Relaxed structures: P63/mmc Zn(0001) on Fm-3m HfN(100)

5 cells of Zn(0001) on 3 of HfN(100), with [1-100] along [001]; the film is strained by +3.1% and −0.8% in the plane and −2.8% along its normal. The learned potential PET-MAD placed the film on the substrate, for up to three pairs of terminations. DFT then relaxed up to 6 Å on each side of the interface, with the rest of the substrate held and the rest of the film rigid, and the same atoms of each slab alone.

The interface (Hf18N18Zn25), relaxed in r2SCAN+rVV10:
61
Lattice="3.192 3.192 0 -6.3839 3.192 0 0 0 38.4" pbc="T T F"
N -6.377 3.192 7.557
N -3.185 3.192 7.557
N 0.007 3.192 7.557
Hf -1.591 1.596 7.759
Hf -4.783 4.788 7.759
Hf -1.591 4.788 7.759
N -1.592 1.595 9.897
Hf -6.382 3.191 9.918
Hf -3.19 3.191 9.918
Hf 0.002 3.191 9.918
N -4.784 4.787 9.897
N -1.592 4.787 9.897
N 0 0 12.17
Hf -1.596 1.596 12.17
Hf 1.596 1.596 12.17
N -3.192 3.192 12.17
N 0 3.192 12.17
Hf -1.596 4.788 12.17
N -1.602 1.595 14.375
N 1.594 1.595 14.376
N -1.597 4.782 14.374
Hf -3.197 3.19 14.453
Hf -0.003 3.188 14.452
Hf 3.191 3.191 14.453
Hf -1.6 1.59 16.654
Hf 1.588 1.589 16.661
Hf -1.603 4.787 16.654
N -3.197 3.188 16.787
N -0.004 3.188 16.788
N 3.183 3.185 16.81
N 1.586 1.586 18.845
N -1.613 4.791 18.849
N -1.594 1.579 18.851
Hf -3.206 3.196 19.023
Hf 0.003 3.178 19.027
Hf 3.178 3.178 19.056
Zn -1.843 1.876 21.337
Zn -1.316 4.554 21.339
Zn 0.652 2.599 21.816
Zn -3.788 3.861 21.81
Zn 0.023 0.033 21.911
Zn -0.407 1.577 24.045
Zn -4.802 2.788 24.027
Zn -2.255 3.453 23.971
Zn 0.26 4.13 23.981
Zn 2.173 2.178 24.058
Zn 0.051 0.061 26.271
Zn -1.865 1.977 26.271
Zn 0.689 2.615 26.271
Zn -3.78 3.892 26.271
Zn -1.226 4.53 26.271
Zn -0.377 1.553 28.523
Zn 2.176 2.191 28.523
Zn -4.846 2.83 28.523
Zn -2.292 3.468 28.523
Zn 0.261 4.106 28.523
Zn 0.047 0.067 30.864
Zn -1.868 1.982 30.864
Zn 0.686 2.62 30.864
Zn -3.783 3.897 30.864
Zn -1.23 4.536 30.864

The strained slab of P63/mmc Zn(0001) alone (Zn25), relaxed in r2SCAN+rVV10:
25
Lattice="3.192 3.192 0 -6.3839 3.192 0 0 0 22.4" pbc="T T F"
Zn 0.029 0.04 6.609
Zn -1.886 1.955 6.609
Zn 0.668 2.593 6.609
Zn -3.801 3.87 6.609
Zn -1.248 4.509 6.609
Zn -0.395 1.526 8.95
Zn 2.158 2.164 8.95
Zn -4.864 2.803 8.95
Zn -2.31 3.441 8.95
Zn 0.243 4.079 8.95
Zn 0.032 0.033 11.198
Zn -1.883 1.948 11.198
Zn 0.67 2.587 11.198
Zn -3.798 3.864 11.198
Zn -1.245 4.502 11.198
Zn -0.396 1.525 13.45
Zn 2.158 2.163 13.45
Zn -4.864 2.801 13.45
Zn -2.311 3.44 13.45
Zn 0.243 4.078 13.45
Zn 0.029 0.039 15.791
Zn -1.887 1.954 15.791
Zn 0.667 2.592 15.791
Zn -3.802 3.869 15.791
Zn -1.248 4.508 15.791
